Relaxed structures from a DFT study of these cases:
- WF6 adsorbed on a full inhibitor layer of acetylacetone (enol) (bound by Hacac → C5H7O2* + ½ H2; 3.4 per nm²) on bare TiN(100)
- the reaction WF6 → WF5* + F* at a full inhibitor layer of acetylacetone (enol) (bound by Hacac → C5H7O2* + ½ H2; 3.4 per nm²) on bare TiN(100)
- WF6 adsorbed on a full inhibitor layer of acetylacetone (enol) (bound by Hacac → C5H7O2* + ½ H2; 3.4 per nm²), less one molecule per cell, on bare TiN(100)
- the reaction WF6 → WF5* + F* at a full inhibitor layer of acetylacetone (enol) (bound by Hacac → C5H7O2* + ½ H2; 3.4 per nm²), less one molecule per cell, on bare TiN(100)
- the reaction WF6 → WF6* (between the inhibitors) at a full inhibitor layer of acetylacetone (enol) (bound by Hacac → C5H7O2* + ½ H2; 3.4 per nm²), less one molecule per cell, on bare TiN(100)
- the reaction [C5H7O2]* + WF6 → F* + [C5H7O2]WF5* at a full inhibitor layer of acetylacetone (enol) (bound by Hacac → C5H7O2* + ½ H2; 3.4 per nm²), less one molecule per cell, on bare TiN(100)

They can include metastable forms and reference structures, such as a clean host or a free molecule. Learned potentials proposed many of the starting structures, and made any amorphous part.

A slab (C25F6H35N80O10Ti80W, net moment 0.7 μB), relaxed in r2SCAN+rVV10 with the first 80 atoms held:
237
Lattice="13.3585 0 0 0 13.3585 0 0 0 27.5" pbc="T T F"
N 0 0 6
N 6.679 0 6
Ti 4.676 0.668 6
Ti 11.355 0.668 6
N 2.672 1.336 6
N 9.351 1.336 6
Ti 0.668 2.004 6
Ti 7.347 2.004 6
N 5.343 2.672 6
N 12.023 2.672 6
Ti 3.34 3.34 6
Ti 10.019 3.34 6
N 1.336 4.008 6
N 8.015 4.008 6
Ti 6.011 4.676 6
Ti 12.691 4.676 6
N 4.008 5.343 6
N 10.687 5.343 6
Ti 2.004 6.011 6
Ti 8.683 6.011 6
N 0 6.679 6
N 6.679 6.679 6
Ti 4.676 7.347 6
Ti 11.355 7.347 6
N 2.672 8.015 6
N 9.351 8.015 6
Ti 0.668 8.683 6
Ti 7.347 8.683 6
N 5.343 9.351 6
N 12.023 9.351 6
Ti 3.34 10.019 6
Ti 10.019 10.019 6
N 1.336 10.687 6
N 8.015 10.687 6
Ti 6.011 11.355 6
Ti 12.691 11.355 6
N 4.008 12.023 6
N 10.687 12.023 6
Ti 2.004 12.691 6
Ti 8.683 12.691 6
Ti 0 0 8.112
Ti 6.679 0 8.112
N 4.676 0.668 8.112
N 11.355 0.668 8.112
Ti 2.672 1.336 8.112
Ti 9.351 1.336 8.112
N 0.668 2.004 8.112
N 7.347 2.004 8.112
Ti 5.343 2.672 8.112
Ti 12.023 2.672 8.112
N 3.34 3.34 8.112
N 10.019 3.34 8.112
Ti 1.336 4.008 8.112
Ti 8.015 4.008 8.112
N 6.011 4.676 8.112
N 12.691 4.676 8.112
Ti 4.008 5.343 8.112
Ti 10.687 5.343 8.112
N 2.004 6.011 8.112
N 8.683 6.011 8.112
Ti 0 6.679 8.112
Ti 6.679 6.679 8.112
N 4.676 7.347 8.112
N 11.355 7.347 8.112
Ti 2.672 8.015 8.112
Ti 9.351 8.015 8.112
N 0.668 8.683 8.112
N 7.347 8.683 8.112
Ti 5.343 9.351 8.112
Ti 12.023 9.351 8.112
N 3.34 10.019 8.112
N 10.019 10.019 8.112
Ti 1.336 10.687 8.112
Ti 8.015 10.687 8.112
N 6.011 11.355 8.112
N 12.691 11.355 8.112
Ti 4.008 12.023 8.112
Ti 10.687 12.023 8.112
N 2.004 12.691 8.112
N 8.683 12.691 8.112
N 0.001 0.001 10.243
N 6.677 0.005 10.244
Ti 4.64 0.662 10.22
Ti 11.32 0.651 10.222
Ti 0.701 2.004 10.228
Ti 7.377 2.008 10.228
N 5.343 2.675 10.242
N 12.023 2.669 10.238
Ti 3.31 3.336 10.232
Ti 9.989 3.331 10.228
Ti 6.044 4.694 10.223
Ti 12.724 4.683 10.215
N 4.007 5.341 10.245
N 10.688 5.338 10.24
Ti 1.981 6.024 10.228
Ti 8.655 5.999 10.214
Ti 11.377 7.342 10.223
Ti 4.673 7.351 10.234
N 9.358 8.014 10.236
Ti 0.691 8.674 10.227
Ti 7.342 8.656 10.208
N 12.029 9.35 10.237
N 5.339 9.352 10.239
Ti 3.32 10.029 10.227
Ti 10.025 10.047 10.208
N 8.009 10.688 10.237
Ti 5.989 11.361 10.223
Ti 12.695 11.351 10.232
Ti 2.03 12.681 10.229
Ti 8.711 12.705 10.218
N 2.672 1.334 10.271
N 9.352 1.338 10.271
N 1.336 4.011 10.262
N 8.013 4.005 10.261
N 6.671 6.681 10.261
N 13.357 6.684 10.262
N 2.678 8.015 10.268
N 1.332 10.687 10.267
N 4.01 12.019 10.264
N 10.695 12.021 10.262
Ti 5.34 2.674 12.213
Ti 12.015 2.67 12.208
Ti 10.685 5.348 12.219
Ti 4.009 5.356 12.226
Ti 9.348 8.017 12.211
Ti 5.353 9.347 12.226
Ti 12.017 9.353 12.223
Ti 8.019 10.684 12.214
Ti 13.356 13.348 12.221
Ti 6.68 13.353 12.223
N 4.701 0.678 12.32
N 11.38 0.672 12.326
N 0.652 1.996 12.336
N 7.33 1.993 12.338
N 5.986 4.672 12.321
N 12.663 4.671 12.302
N 2.018 6.009 12.314
N 8.707 6.023 12.316
N 4.681 7.346 12.341
N 11.332 7.352 12.349
N 0.654 8.683 12.3
N 7.359 8.702 12.334
N 3.356 10.014 12.296
N 10.011 9.996 12.334
N 12.687 11.354 12.333
N 1.987 12.694 12.305
N 8.66 12.679 12.317
Ti 2.673 1.333 12.441
Ti 9.355 1.331 12.443
N 3.354 3.353 12.358
N 10.037 3.353 12.351
Ti 1.34 4.002 12.389
Ti 8.02 4.003 12.404
Ti 0.008 6.681 12.403
Ti 6.698 6.679 12.421
Ti 2.68 8.022 12.438
Ti 1.339 10.683 12.433
N 6.035 11.346 12.35
Ti 4.006 12.019 12.423
Ti 10.678 12.019 12.427
O 2.782 1.277 14.404
O 9.493 1.273 14.396
O 1.061 4.127 14.386
O 7.788 4.124 14.364
O 13.262 6.708 14.395
O 6.765 6.763 14.406
O 2.629 8.077 14.379
O 1.335 10.631 14.372
O 4.013 12.036 14.355
O 10.599 11.977 14.374
H 12.249 2.11 14.908
H 5.604 2.315 15.053
H 0.613 1.795 15.168
C 0.087 3.874 15.162
H 7.281 1.848 15.32
C 6.925 3.965 15.285
C 12.601 6.214 15.365
H 11.093 7.71 15.423
C 13.141 2.432 15.465
C 9.934 1.233 15.592
C 3.294 1.275 15.575
C 6.515 2.561 15.617
C 6.409 6.383 15.567
C 2.22 8.073 15.584
C 1.273 10.396 15.62
C 10.606 12.186 15.629
C 4.207 12.3 15.583
H 3.364 3.405 15.724
H 9.953 3.361 15.722
C 12.63 4.865 15.733
H 1.94 5.99 15.812
C 6.353 5.043 15.976
H 5.287 8.136 16.036
H 13.355 12.07 15.982
C 11.742 7.18 16.127
H 11.556 10.321 16.052
H 5.786 10.963 16.059
C 10.428 0.083 16.215
C 3.926 0.182 16.17
C 1.621 9.173 16.212
H 3.512 6.551 16.34
C 2.448 6.799 16.342
H 4.162 10.296 16.261
C 3.16 2.546 16.368
C 9.842 2.503 16.385
C 4.774 11.19 16.409
H 12.889 2.283 16.516
H 11.945 4.551 16.509
C 6.022 7.482 16.512
H 9.854 10.421 16.512
C 10.799 10.975 16.491
C 0.815 11.541 16.476
H 12.391 7.932 16.584
H 1.641 12.253 16.579
H 6.264 2.432 16.67
H 2.132 2.659 16.722
H 6.905 8.096 16.714
H 8.861 2.565 16.862
H 5.841 4.826 16.905
H 11.141 6.702 16.897
F 7.37 12.898 16.991
H 4.241 0.303 17.198
H 10.576 2.526 17.189
H 3.82 2.551 17.234
H 10.588 0.148 17.283
H 1.439 9.084 17.275
H 2.093 6.85 17.37
H 5.636 7.113 17.46
H 0.508 11.224 17.471
H 11.051 11.228 17.517
H 4.824 11.433 17.467
F 8.064 1.382 18.672
F 5.639 0.311 18.855
F 9.184 12.315 18.859
W 7.412 12.983 18.869
F 6.761 11.222 18.977
F 7.422 13.072 20.717

A slab (C25F6H35N80O10Ti80W), relaxed in r2SCAN+rVV10 with the first 80 atoms held:
237
Lattice="13.3585 0 0 0 13.3585 0 0 0 27.5" pbc="T T F"
N 0 0 6
N 6.679 0 6
Ti 4.676 0.668 6
Ti 11.355 0.668 6
N 2.672 1.336 6
N 9.351 1.336 6
Ti 0.668 2.004 6
Ti 7.347 2.004 6
N 5.343 2.672 6
N 12.023 2.672 6
Ti 3.34 3.34 6
Ti 10.019 3.34 6
N 1.336 4.008 6
N 8.015 4.008 6
Ti 6.011 4.676 6
Ti 12.691 4.676 6
N 4.008 5.343 6
N 10.687 5.343 6
Ti 2.004 6.011 6
Ti 8.683 6.011 6
N 0 6.679 6
N 6.679 6.679 6
Ti 4.676 7.347 6
Ti 11.355 7.347 6
N 2.672 8.015 6
N 9.351 8.015 6
Ti 0.668 8.683 6
Ti 7.347 8.683 6
N 5.343 9.351 6
N 12.023 9.351 6
Ti 3.34 10.019 6
Ti 10.019 10.019 6
N 1.336 10.687 6
N 8.015 10.687 6
Ti 6.011 11.355 6
Ti 12.691 11.355 6
N 4.008 12.023 6
N 10.687 12.023 6
Ti 2.004 12.691 6
Ti 8.683 12.691 6
Ti 0 0 8.112
Ti 6.679 0 8.112
N 4.676 0.668 8.112
N 11.355 0.668 8.112
Ti 2.672 1.336 8.112
Ti 9.351 1.336 8.112
N 0.668 2.004 8.112
N 7.347 2.004 8.112
Ti 5.343 2.672 8.112
Ti 12.023 2.672 8.112
N 3.34 3.34 8.112
N 10.019 3.34 8.112
Ti 1.336 4.008 8.112
Ti 8.015 4.008 8.112
N 6.011 4.676 8.112
N 12.691 4.676 8.112
Ti 4.008 5.343 8.112
Ti 10.687 5.343 8.112
N 2.004 6.011 8.112
N 8.683 6.011 8.112
Ti 0 6.679 8.112
Ti 6.679 6.679 8.112
N 4.676 7.347 8.112
N 11.355 7.347 8.112
Ti 2.672 8.015 8.112
Ti 9.351 8.015 8.112
N 0.668 8.683 8.112
N 7.347 8.683 8.112
Ti 5.343 9.351 8.112
Ti 12.023 9.351 8.112
N 3.34 10.019 8.112
N 10.019 10.019 8.112
Ti 1.336 10.687 8.112
Ti 8.015 10.687 8.112
N 6.011 11.355 8.112
N 12.691 11.355 8.112
Ti 4.008 12.023 8.112
Ti 10.687 12.023 8.112
N 2.004 12.691 8.112
N 8.683 12.691 8.112
N 0 0.002 10.236
Ti 4.644 0.661 10.225
Ti 11.32 0.652 10.218
Ti 0.699 2.009 10.223
Ti 7.38 2.008 10.223
N 5.343 2.672 10.236
N 12.023 2.669 10.23
Ti 3.31 3.337 10.233
Ti 9.994 3.326 10.219
Ti 6.035 4.684 10.221
Ti 12.722 4.687 10.21
N 4.007 5.346 10.249
N 10.689 5.339 10.234
Ti 1.985 6.024 10.233
Ti 8.665 6.006 10.211
Ti 11.363 7.35 10.218
N 9.353 8.012 10.242
Ti 0.704 8.674 10.228
Ti 7.344 8.667 10.223
N 12.028 9.351 10.235
Ti 10.003 10.037 10.215
Ti 5.999 11.333 10.237
Ti 12.695 11.35 10.223
Ti 2.03 12.683 10.222
Ti 8.705 12.686 10.226
N 6.677 13.356 10.243
N 2.673 1.337 10.265
N 9.352 1.329 10.266
N 1.336 4.015 10.263
N 8.015 4.007 10.25
N 6.668 6.682 10.252
N 13.356 6.688 10.257
Ti 4.661 7.372 10.253
N 2.678 8.019 10.283
N 5.341 9.348 10.271
Ti 3.337 10.028 10.252
N 1.338 10.688 10.262
N 8.007 10.685 10.255
N 4.015 12.019 10.272
N 10.692 12.017 10.258
Ti 5.344 2.682 12.215
Ti 12.015 2.671 12.2
Ti 10.684 5.346 12.214
Ti 3.999 5.351 12.235
Ti 12.022 9.355 12.216
Ti 6.683 13.354 12.215
Ti 13.354 13.352 12.209
N 4.699 0.687 12.324
N 11.382 0.67 12.318
N 0.648 2.001 12.326
N 7.34 1.994 12.327
N 10.039 3.346 12.342
N 5.998 4.671 12.314
N 12.659 4.674 12.284
N 2.01 6.012 12.322
N 8.697 6.005 12.293
Ti 6.685 6.644 12.339
N 11.335 7.348 12.326
Ti 9.364 8.001 12.304
N 0.649 8.694 12.301
N 7.354 8.666 12.27
N 3.355 10.018 12.335
N 10.031 10.004 12.302
Ti 8.024 10.681 12.328
N 6.021 11.365 12.33
N 12.692 11.356 12.315
N 1.992 12.706 12.289
N 8.666 12.679 12.325
Ti 2.661 1.346 12.416
Ti 9.364 1.318 12.433
N 3.351 3.359 12.364
Ti 1.326 4.01 12.391
Ti 8.045 3.992 12.37
Ti 13.355 6.68 12.39
N 4.671 7.331 12.365
Ti 5.349 9.34 12.36
Ti 1.341 10.699 12.42
Ti 4.012 12.04 12.436
Ti 10.686 12.012 12.417
Ti 2.655 8.023 12.477
F 9.099 8.021 14.324
O 1.351 10.776 14.342
O 9.502 1.243 14.416
O 2.67 1.353 14.408
O 7.911 4.121 14.361
O 0.957 4.167 14.386
O 13.174 6.753 14.379
O 2.437 8.07 14.443
F 5.799 9.204 14.419
F 7.919 10.332 14.357
O 10.692 11.987 14.355
O 4.031 12.195 14.385
O 6.69 6.841 14.538
H 5.652 2.033 14.771
H 12.084 2.139 14.772
H 7.38 1.729 15.009
C 6.853 3.814 15.003
H 0.443 1.827 15.088
C 13.278 3.91 15.076
C 6.554 2.37 15.299
C 5.911 6.133 15.344
C 12.429 6.251 15.281
C 12.96 2.462 15.354
H 11.08 7.896 15.352
W 7.504 8.631 15.396
C 5.935 4.753 15.474
C 4.423 12.598 15.526
C 9.884 1.164 15.63
C 3.201 1.427 15.561
C 12.405 4.882 15.586
C 1.957 8.184 15.615
C 1.367 10.623 15.603
C 10.819 12.193 15.6
H 2.919 3.536 15.719
H 4.54 7.728 15.745
H 6.256 11.553 15.67
H 9.672 3.279 15.876
H 2.033 6.054 15.887
H 12.159 10.56 15.863
C 11.569 7.21 16.043
H 0.315 12.445 15.977
C 4.021 0.444 16.117
H 5.15 4.35 16.1
C 10.476 0.043 16.221
C 4.957 6.848 16.227
C 1.571 9.391 16.22
H 11.654 4.549 16.291
C 5.351 11.704 16.265
H 6.316 2.237 16.357
H 12.671 2.31 16.396
C 2.913 2.662 16.371
F 8.8 9.518 16.447
H 4.899 10.718 16.365
C 11.355 11.057 16.409
C 1.121 11.856 16.42
H 2.021 12.475 16.398
C 9.656 2.38 16.491
H 4.17 6.158 16.507
C 1.841 6.951 16.473
H 10.552 10.33 16.538
F 8.008 7.232 16.556
H 10.811 6.718 16.651
H 12.208 7.821 16.69
H 1.908 2.6 16.798
F 6.367 9.156 16.813
H 0.842 6.886 16.902
H 8.668 2.325 16.957
H 4.41 0.641 17.107
H 5.456 7.173 17.144
H 3.619 2.781 17.191
H 5.621 12.085 17.247
H 10.686 0.116 17.281
H 10.389 2.444 17.295
H 2.532 7.015 17.315
H 1.381 9.345 17.286
H 11.706 11.373 17.389
H 0.884 11.623 17.456

A slab (C25F6H35N80O10Ti80W, net moment 1.8 μB), relaxed in r2SCAN+rVV10 with the first 80 atoms held:
237
Lattice="13.3585 0 0 0 13.3585 0 0 0 27.5" pbc="T T F"
N 0 0 6
N 6.679 0 6
Ti 4.676 0.668 6
Ti 11.355 0.668 6
N 2.672 1.336 6
N 9.351 1.336 6
Ti 0.668 2.004 6
Ti 7.347 2.004 6
N 5.343 2.672 6
N 12.023 2.672 6
Ti 3.34 3.34 6
Ti 10.019 3.34 6
N 1.336 4.008 6
N 8.015 4.008 6
Ti 6.011 4.676 6
Ti 12.691 4.676 6
N 4.008 5.343 6
N 10.687 5.343 6
Ti 2.004 6.011 6
Ti 8.683 6.011 6
N 0 6.679 6
N 6.679 6.679 6
Ti 4.676 7.347 6
Ti 11.355 7.347 6
N 2.672 8.015 6
N 9.351 8.015 6
Ti 0.668 8.683 6
Ti 7.347 8.683 6
N 5.343 9.351 6
N 12.023 9.351 6
Ti 3.34 10.019 6
Ti 10.019 10.019 6
N 1.336 10.687 6
N 8.015 10.687 6
Ti 6.011 11.355 6
Ti 12.691 11.355 6
N 4.008 12.023 6
N 10.687 12.023 6
Ti 2.004 12.691 6
Ti 8.683 12.691 6
Ti 0 0 8.112
Ti 6.679 0 8.112
N 4.676 0.668 8.112
N 11.355 0.668 8.112
Ti 2.672 1.336 8.112
Ti 9.351 1.336 8.112
N 0.668 2.004 8.112
N 7.347 2.004 8.112
Ti 5.343 2.672 8.112
Ti 12.023 2.672 8.112
N 3.34 3.34 8.112
N 10.019 3.34 8.112
Ti 1.336 4.008 8.112
Ti 8.015 4.008 8.112
N 6.011 4.676 8.112
N 12.691 4.676 8.112
Ti 4.008 5.343 8.112
Ti 10.687 5.343 8.112
N 2.004 6.011 8.112
N 8.683 6.011 8.112
Ti 0 6.679 8.112
Ti 6.679 6.679 8.112
N 4.676 7.347 8.112
N 11.355 7.347 8.112
Ti 2.672 8.015 8.112
Ti 9.351 8.015 8.112
N 0.668 8.683 8.112
N 7.347 8.683 8.112
Ti 5.343 9.351 8.112
Ti 12.023 9.351 8.112
N 3.34 10.019 8.112
N 10.019 10.019 8.112
Ti 1.336 10.687 8.112
Ti 8.015 10.687 8.112
N 6.011 11.355 8.112
N 12.691 11.355 8.112
Ti 4.008 12.023 8.112
Ti 10.687 12.023 8.112
N 2.004 12.691 8.112
N 8.683 12.691 8.112
N 0 0.002 10.236
Ti 4.643 0.66 10.226
Ti 11.32 0.653 10.217
Ti 0.699 2.009 10.222
Ti 7.381 2.008 10.224
N 5.343 2.672 10.236
N 12.023 2.67 10.23
Ti 3.31 3.337 10.233
Ti 9.994 3.327 10.219
Ti 6.035 4.685 10.22
Ti 12.722 4.688 10.21
N 4.007 5.347 10.249
N 10.689 5.339 10.234
Ti 1.985 6.024 10.233
Ti 8.665 6.009 10.212
Ti 11.363 7.35 10.218
N 9.353 8.013 10.247
Ti 0.704 8.673 10.229
Ti 7.344 8.668 10.22
N 12.027 9.351 10.235
Ti 10.001 10.036 10.212
Ti 6 11.332 10.234
Ti 12.695 11.349 10.223
Ti 2.029 12.684 10.221
Ti 8.704 12.687 10.224
N 6.677 13.356 10.243
N 2.673 1.336 10.265
N 9.352 1.33 10.267
N 1.335 4.015 10.262
N 8.015 4.008 10.251
N 6.668 6.683 10.254
N 13.355 6.688 10.258
Ti 4.663 7.373 10.253
N 2.678 8.019 10.282
N 5.341 9.348 10.276
Ti 3.337 10.029 10.251
N 1.339 10.687 10.263
N 8.008 10.686 10.257
N 4.015 12.019 10.273
N 10.693 12.017 10.257
Ti 5.341 2.68 12.213
Ti 12.015 2.671 12.2
Ti 3.999 5.349 12.234
Ti 10.683 5.347 12.214
Ti 12.022 9.353 12.216
Ti 6.685 13.356 12.213
Ti 13.353 13.352 12.208
N 4.699 0.688 12.327
N 11.383 0.67 12.316
N 0.648 2 12.323
N 7.34 1.994 12.329
N 10.039 3.347 12.342
N 5.999 4.672 12.314
N 12.659 4.674 12.284
N 2.009 6.011 12.322
N 8.698 6.007 12.294
Ti 6.686 6.648 12.347
N 11.334 7.349 12.325
Ti 9.361 8.004 12.326
N 0.649 8.693 12.301
N 7.354 8.665 12.256
N 3.358 10.017 12.334
N 10.031 10.004 12.296
Ti 8.024 10.681 12.346
N 6.021 11.366 12.322
N 12.693 11.355 12.315
N 1.993 12.704 12.288
N 8.665 12.679 12.321
Ti 2.661 1.344 12.42
Ti 9.368 1.321 12.437
N 3.351 3.357 12.364
Ti 1.327 4.008 12.392
Ti 8.043 3.994 12.369
Ti 13.356 6.678 12.395
N 4.67 7.33 12.363
Ti 5.353 9.338 12.389
Ti 1.339 10.701 12.422
Ti 4.014 12.037 12.435
Ti 10.687 12.012 12.415
Ti 2.657 8.023 12.478
F 9.121 8.05 14.315
F 7.92 10.377 14.326
O 1.357 10.772 14.339
O 10.693 11.987 14.346
O 9.515 1.237 14.417
O 2.642 1.35 14.415
O 7.914 4.106 14.36
O 0.96 4.164 14.379
O 13.174 6.751 14.38
O 2.442 8.068 14.439
F 5.761 9.223 14.391
O 4.045 12.213 14.383
O 6.681 6.818 14.541
H 12.071 2.154 14.748
H 5.681 2.011 14.832
H 7.418 1.721 15.03
C 6.864 3.799 15.011
H 0.427 1.819 15.061
C 13.283 3.907 15.075
C 6.593 2.356 15.335
C 12.951 2.46 15.334
C 5.92 6.114 15.346
C 12.459 6.253 15.309
H 10.923 7.719 15.423
W 7.498 8.663 15.439
H 6.411 11.728 15.424
C 5.93 4.728 15.466
C 4.511 12.663 15.478
C 9.9 1.154 15.63
C 3.179 1.426 15.566
C 12.431 4.883 15.609
C 1.975 8.186 15.616
C 1.387 10.625 15.602
C 10.827 12.182 15.593
H 2.845 3.525 15.76
H 4.553 7.703 15.775
H 12.168 10.55 15.829
H 9.682 3.269 15.878
H 2.062 6.058 15.898
H 0.343 12.451 15.979
C 4.049 0.474 16.098
H 5.153 4.323 16.1
C 11.625 7.215 16.092
C 5.59 11.882 16.131
C 10.489 0.031 16.219
C 4.983 6.824 16.25
C 1.595 9.396 16.221
H 11.694 4.554 16.33
H 6.383 2.233 16.399
H 12.659 2.297 16.373
C 2.858 2.639 16.396
H 5.229 10.881 16.368
C 11.367 11.039 16.386
C 1.155 11.862 16.414
H 2.056 12.477 16.375
C 9.682 2.37 16.494
C 1.866 6.957 16.479
H 12.277 7.993 16.501
F 8.762 9.626 16.484
H 10.56 10.314 16.51
H 4.211 6.132 16.563
F 8.02 7.254 16.587
H 1.854 2.542 16.819
F 6.28 9.187 16.821
H 11.06 6.742 16.893
H 0.868 6.892 16.911
H 8.705 2.309 16.981
H 5.967 12.353 17.036
H 4.471 0.695 17.069
H 5.514 7.164 17.143
H 3.559 2.761 17.22
H 10.701 0.101 17.278
H 10.43 2.438 17.283
H 2.558 7.03 17.319
H 1.421 9.354 17.29
H 11.723 11.345 17.368
H 0.932 11.636 17.455

A slab (C25F6H35N80O10Ti80W), relaxed in r2SCAN+rVV10 with the first 80 atoms held:
237
Lattice="13.3585 0 0 0 13.3585 0 0 0 27.5" pbc="T T F"
N 0 0 6
N 6.679 0 6
Ti 4.676 0.668 6
Ti 11.355 0.668 6
N 2.672 1.336 6
N 9.351 1.336 6
Ti 0.668 2.004 6
Ti 7.347 2.004 6
N 5.343 2.672 6
N 12.023 2.672 6
Ti 3.34 3.34 6
Ti 10.019 3.34 6
N 1.336 4.008 6
N 8.015 4.008 6
Ti 6.011 4.676 6
Ti 12.691 4.676 6
N 4.008 5.343 6
N 10.687 5.343 6
Ti 2.004 6.011 6
Ti 8.683 6.011 6
N 0 6.679 6
N 6.679 6.679 6
Ti 4.676 7.347 6
Ti 11.355 7.347 6
N 2.672 8.015 6
N 9.351 8.015 6
Ti 0.668 8.683 6
Ti 7.347 8.683 6
N 5.343 9.351 6
N 12.023 9.351 6
Ti 3.34 10.019 6
Ti 10.019 10.019 6
N 1.336 10.687 6
N 8.015 10.687 6
Ti 6.011 11.355 6
Ti 12.691 11.355 6
N 4.008 12.023 6
N 10.687 12.023 6
Ti 2.004 12.691 6
Ti 8.683 12.691 6
Ti 0 0 8.112
Ti 6.679 0 8.112
N 4.676 0.668 8.112
N 11.355 0.668 8.112
Ti 2.672 1.336 8.112
Ti 9.351 1.336 8.112
N 0.668 2.004 8.112
N 7.347 2.004 8.112
Ti 5.343 2.672 8.112
Ti 12.023 2.672 8.112
N 3.34 3.34 8.112
N 10.019 3.34 8.112
Ti 1.336 4.008 8.112
Ti 8.015 4.008 8.112
N 6.011 4.676 8.112
N 12.691 4.676 8.112
Ti 4.008 5.343 8.112
Ti 10.687 5.343 8.112
N 2.004 6.011 8.112
N 8.683 6.011 8.112
Ti 0 6.679 8.112
Ti 6.679 6.679 8.112
N 4.676 7.347 8.112
N 11.355 7.347 8.112
Ti 2.672 8.015 8.112
Ti 9.351 8.015 8.112
N 0.668 8.683 8.112
N 7.347 8.683 8.112
Ti 5.343 9.351 8.112
Ti 12.023 9.351 8.112
N 3.34 10.019 8.112
N 10.019 10.019 8.112
Ti 1.336 10.687 8.112
Ti 8.015 10.687 8.112
N 6.011 11.355 8.112
N 12.691 11.355 8.112
Ti 4.008 12.023 8.112
Ti 10.687 12.023 8.112
N 2.004 12.691 8.112
N 8.683 12.691 8.112
N 0.002 0.005 10.237
N 6.675 0 10.235
Ti 4.636 0.658 10.215
Ti 11.322 0.66 10.213
Ti 0.706 2.007 10.226
Ti 7.382 2.003 10.212
N 5.343 2.673 10.232
N 12.024 2.671 10.234
Ti 3.306 3.331 10.225
Ti 9.996 3.362 10.22
Ti 6.047 4.698 10.219
Ti 12.7 4.692 10.224
N 4.006 5.344 10.239
Ti 1.98 6.016 10.222
Ti 8.69 6.014 10.239
Ti 11.35 7.318 10.227
Ti 4.668 7.375 10.232
Ti 0.697 8.666 10.226
N 12.03 9.345 10.237
Ti 3.329 10.03 10.227
Ti 10.007 10.037 10.201
N 8.009 10.685 10.25
Ti 5.997 11.333 10.225
Ti 12.698 11.358 10.226
Ti 2.028 12.681 10.225
Ti 8.711 12.693 10.205
N 2.671 1.332 10.265
N 9.355 1.342 10.259
N 1.328 4.011 10.261
N 8.013 4.01 10.253
N 10.689 5.338 10.259
N 6.676 6.678 10.268
N 13.352 6.683 10.27
N 2.674 8.014 10.265
N 9.359 8.018 10.268
Ti 7.37 8.637 10.342
N 5.349 9.347 10.276
N 1.334 10.685 10.263
N 4.012 12.017 10.262
N 10.699 12.024 10.252
Ti 6.668 0.008 12.203
Ti 5.334 2.671 12.2
Ti 12.018 2.669 12.199
Ti 3.995 5.34 12.212
Ti 12.047 9.373 12.208
N 10.043 10.049 12.224
Ti 13.356 13.349 12.214
N 4.698 0.678 12.325
N 11.384 0.677 12.314
N 0.651 1.992 12.331
N 7.329 1.993 12.318
N 10.029 3.333 12.302
N 5.972 4.653 12.293
N 12.67 4.659 12.292
N 2.014 6.002 12.305
N 8.704 5.989 12.281
N 4.664 7.332 12.309
N 11.372 7.349 12.316
N 0.651 8.68 12.299
N 3.354 10.014 12.312
Ti 8.046 10.769 12.311
N 6.022 11.37 12.305
N 12.692 11.357 12.333
N 1.99 12.697 12.303
N 8.665 12.696 12.308
Ti 2.674 1.33 12.429
Ti 9.352 1.322 12.417
N 3.35 3.35 12.354
Ti 1.347 3.994 12.403
Ti 8.017 3.991 12.375
Ti 6.674 6.646 12.439
Ti 13.353 6.672 12.435
Ti 2.658 8.003 12.433
Ti 9.398 8.026 12.435
N 7.363 8.661 12.384
Ti 5.274 9.372 12.358
Ti 1.35 10.688 12.424
Ti 4.012 12.042 12.429
Ti 10.704 12.031 12.42
Ti 10.677 5.323 12.504
O 7.66 4.137 14.322
F 10.608 5.252 14.307
F 7.952 10.469 14.289
O 2.781 1.27 14.413
O 9.485 1.31 14.369
O 1.118 4.088 14.371
O 13.286 6.653 14.408
O 2.603 8.059 14.37
W 7.662 8.43 14.446
F 9.688 8.688 14.361
F 5.745 9.236 14.354
O 1.341 10.637 14.356
O 4.05 12.046 14.373
O 10.607 12.017 14.359
O 6.325 6.775 14.506
H 5.534 2.126 14.783
H 12.249 2.213 14.899
H 7.235 1.772 15.099
C 6.744 3.862 15.146
H 0.577 1.747 15.167
C 0.201 3.867 15.232
F 8.52 6.934 15.277
C 6.408 2.417 15.387
C 13.156 2.437 15.482
C 12.756 6.205 15.476
C 9.831 1.233 15.594
C 3.258 1.264 15.594
C 2.271 8.108 15.595
C 1.301 10.425 15.608
C 10.456 12.161 15.613
C 4.266 12.319 15.595
C 6.012 6.21 15.655
H 11.016 7.379 15.696
H 3.241 3.393 15.752
H 10.023 3.36 15.757
C 6.028 4.842 15.861
C 12.887 4.877 15.915
H 3.292 6.27 15.958
H 11.314 10.252 16.032
H 5.962 11.092 16.014
H 13.203 11.935 15.985
C 10.211 0.044 16.224
C 3.911 0.18 16.19
C 1.71 9.234 16.218
C 11.927 7.163 16.263
F 7.678 9.061 16.303
H 4.423 10.327 16.305
H 6.112 2.233 16.42
C 3.09 2.526 16.397
C 9.757 2.508 16.388
H 1.591 6.246 16.378
C 2.493 6.862 16.401
H 5.073 7.976 16.422
H 12.479 8.099 16.386
H 9.606 10.392 16.405
C 10.563 10.925 16.447
C 4.959 11.273 16.41
C 0.769 11.56 16.434
H 1.493 12.381 16.411
H 12.877 2.269 16.523
H 8.731 2.678 16.725
H 5.5 4.497 16.743
H 12.241 4.58 16.731
H 2.07 2.596 16.783
C 5.648 7.119 16.774
H 4.202 0.308 17.225
H 3.772 2.559 17.245
H 11.646 6.768 17.238
H 6.571 7.518 17.206
H 10.303 0.077 17.303
H 10.395 2.468 17.271
H 1.562 9.165 17.289
H 2.72 7.087 17.442
H 5.107 6.578 17.546
H 10.788 11.152 17.489
H 0.587 11.277 17.47
H 5.025 11.548 17.461
